Relaxed structures: Fm-3m NaI(100) on P4/nmm BaHBr(001)

1 cell of NaI(100) on 1 of BaHBr(001), with [01-1] along [100]; the film is strained by +0.1% and +0.1% in the plane and +0.2% along its normal. The learned potential PET-MAD placed the film on the substrate, for up to three pairs of terminations. DFT then relaxed up to 6 Å on each side of the interface, with the rest of the substrate held and the rest of the film rigid, and the same atoms of each slab alone.

The interface (6 Ba, 6 Br, 6 H, 6 I and 6 Na atoms), relaxed in r2SCAN+rVV10:
30
Lattice="4.5178 0 0 0 4.5178 0 0 0 51.84" pbc="T T F"
Br 2.258 0.002 6.721
Ba 0 2.261 7.894
H 0 0 9.305
H 2.254 2.257 9.306
Ba 2.254 0.003 10.723
Br 0 2.259 11.809
Br 2.259 0 14.099
Ba 0 2.259 15.195
H 0 0 16.623
H 2.259 2.259 16.623
Ba 2.259 0 18.051
Br 0 2.259 19.147
Br 2.259 0 21.438
Ba 0 2.257 22.533
H 2.258 2.257 23.94
H 4.517 4.514 23.94
Ba 2.258 4.514 25.366
Br 0 2.254 26.379
I 2.259 4.506 29.12
Na 0 2.245 29.246
Na 2.26 4.496 32.347
I 0.001 2.237 32.376
Na 0.002 2.227 35.565
I 2.26 4.486 35.565
I 0.002 2.227 38.761
Na 2.26 4.486 38.761
I 2.263 4.487 41.918
Na 0.014 2.232 41.983
Na 2.268 4.486 45.019
I 0.007 2.226 45.192

The strained slab of Fm-3m NaI(100) alone (6 I and 6 Na atoms), relaxed in r2SCAN+rVV10:
12
Lattice="4.5178 0 0 0 4.5178 0 0 0 30.24" pbc="T T F"
I 2.267 4.46 7.097
Na 0.009 2.195 7.266
Na 2.278 4.466 10.286
I 0.01 2.211 10.362
Na 0.001 2.216 13.516
I 2.26 4.475 13.516
I 0.001 2.216 16.712
Na 2.26 4.475 16.712
Na 0.013 2.221 19.935
I 2.263 4.476 19.869
Na 2.268 4.475 22.97
I 0.007 2.215 23.143
